Relaxed surfaces of Ge7La14Te8Na2 (R-3m)

Miller indices refer to the conventional cell with roughly a = 4.5 Å, c = 171.0 Å. A slab's termination, or an adsorbate's site, needn't be the most stable one. Unless it was free, the lattice is the bulk crystal's, which may come from another functional.

A (0001) slab (7 Ge, 14 La, 2 Na and 8 Te atoms), relaxed in r2SCAN:
31
Lattice="4.5395 0 0 -2.2698 3.9313 0 0 0 70.6045" pbc="T T F"
Na 0 0 7.869
Te 2.27 1.31 9.141
La 0 2.621 11.231
Ge 0 0 12.893
La 2.27 1.31 14.565
Te 0 2.621 16.632
La 0 0 18.702
Ge 2.27 1.31 20.367
La 0 2.621 22.036
Te 0 0 24.101
La 2.27 1.31 26.169
Ge 0 2.621 27.835
La 0 0 29.503
Te 2.27 1.31 31.569
La 0 2.621 33.635
Ge 0 0 35.302
La 2.27 1.31 36.969
Te 0 2.621 39.036
La 0 0 41.102
Ge 2.27 1.31 42.77
La 0 2.621 44.436
Te 0 0 46.503
La 2.27 1.31 48.568
Ge 0 2.621 50.238
La 0 0 51.903
Te 2.27 1.31 53.973
La 0 2.621 56.039
Ge 0 0 57.711
La 2.27 1.31 59.374
Te 0 2.621 61.464
Na 0 0 62.736

A (0 1 -1 32) slab (28 Ge, 56 La, 8 Na and 32 Te atoms), relaxed in r2SCAN with the first 62 atoms held:
124
Lattice="4.5395 0 0 0 70.6948 0 0 0 26.632" pbc="T T F"
Te 2.27 22.426 10.985
La 0 29.121 11.035
Ge 2.27 26.999 11.099
La 0 24.885 11.169
Te 2.27 31.565 11.207
La 0 38.247 11.247
Na 0 20.586 11.257
Ge 2.27 36.127 11.313
La 0 34.009 11.38
Te 2.27 40.688 11.418
Ge 2.27 45.249 11.524
La 0 47.369 11.458
La 0 43.131 11.591
Te 2.27 49.81 11.629
Ge 2.27 54.371 11.734
La 0 56.49 11.667
La 0 52.252 11.8
Te 2.27 58.932 11.838
Ge 2.27 63.493 11.943
La 0 65.611 11.876
La 0 61.373 12.009
Te 2.27 68.054 12.049
La 0 4.038 12.087
Ge 2.27 1.921 12.154
Na 0 17.461 12.21
La 0 70.495 12.22
Te 2.27 6.482 12.26
La 0 13.163 12.298
La 0 8.926 12.432
Ge 2.27 11.048 12.368
Te 2.27 15.621 12.482
Te 0 20.094 14.15
La 2.27 26.789 14.2
La 2.27 22.553 14.334
Ge 0 24.667 14.264
Na 2.27 18.254 14.422
Te 0 29.233 14.372
La 2.27 35.915 14.412
La 2.27 31.677 14.545
Ge 0 33.795 14.478
Te 0 38.356 14.584
La 2.27 45.037 14.623
Ge 0 42.917 14.689
La 2.27 40.799 14.756
Te 0 47.478 14.794
La 2.27 54.158 14.832
Ge 0 52.039 14.899
La 2.27 49.92 14.965
Te 0 56.6 15.003
La 2.27 63.279 15.041
Ge 0 61.161 15.108
La 2.27 59.041 15.174
Te 0 65.722 15.214
La 2.27 1.706 15.252
Ge 0 70.283 15.319
Te 0 4.151 15.425
Na 2.27 15.129 15.375
La 2.27 68.163 15.385
Ge 0 8.716 15.533
La 2.27 10.831 15.463
La 2.27 6.594 15.597
Te 0 13.289 15.647
Te 0 25.1 7.696
La 2.27 31.507 8.023
Te 0 33.956 7.97
Na 2.27 23.353 8.074
La 2.27 27.376 8.058
Ge 0 29.514 8.057
Ge 0 38.514 8.249
La 2.27 40.537 8.226
Te 0 43.01 8.184
La 2.27 36.367 8.292
La 2.27 49.636 8.434
Te 0 52.115 8.394
La 2.27 45.454 8.504
Ge 0 47.605 8.456
La 2.27 58.752 8.644
Te 0 61.233 8.604
La 2.27 54.568 8.713
Ge 0 56.719 8.665
Te 0 70.357 8.813
Na 2.27 19.794 8.877
La 2.27 63.688 8.923
Ge 0 65.84 8.874
La 2.27 67.873 8.854
Te 0 8.8 9.023
La 2.27 2.114 9.136
Ge 0 4.273 9.082
La 2.27 6.297 9.066
Te 0 17.961 9.18
Ge 0 13.421 9.303
La 2.27 15.421 9.275
La 2.27 11.238 9.351
Ge 2.27 22.295 17.329
La 0 24.478 17.281
La 0 20.295 17.357
Te 2.27 17.754 17.452
Ge 2.27 31.442 17.55
La 0 33.601 17.496
Te 2.27 26.915 17.609
La 0 29.418 17.566
La 0 42.722 17.709
Na 0 15.921 17.755
Te 2.27 36.053 17.819
La 0 38.537 17.778
Ge 2.27 40.57 17.758
La 0 51.842 17.919
Te 2.27 45.177 18.028
La 0 47.658 17.988
Ge 2.27 49.691 17.967
La 0 60.956 18.128
Te 2.27 54.295 18.238
La 0 56.774 18.198
Ge 2.27 58.805 18.176
La 0 70.043 18.34
Te 2.27 63.4 18.448
La 0 65.873 18.406
Ge 2.27 67.896 18.383
La 0 4.208 18.609
Ge 2.27 6.201 18.575
La 0 8.339 18.574
Na 0 12.362 18.558
Te 2.27 1.759 18.662
Te 2.27 10.616 18.936
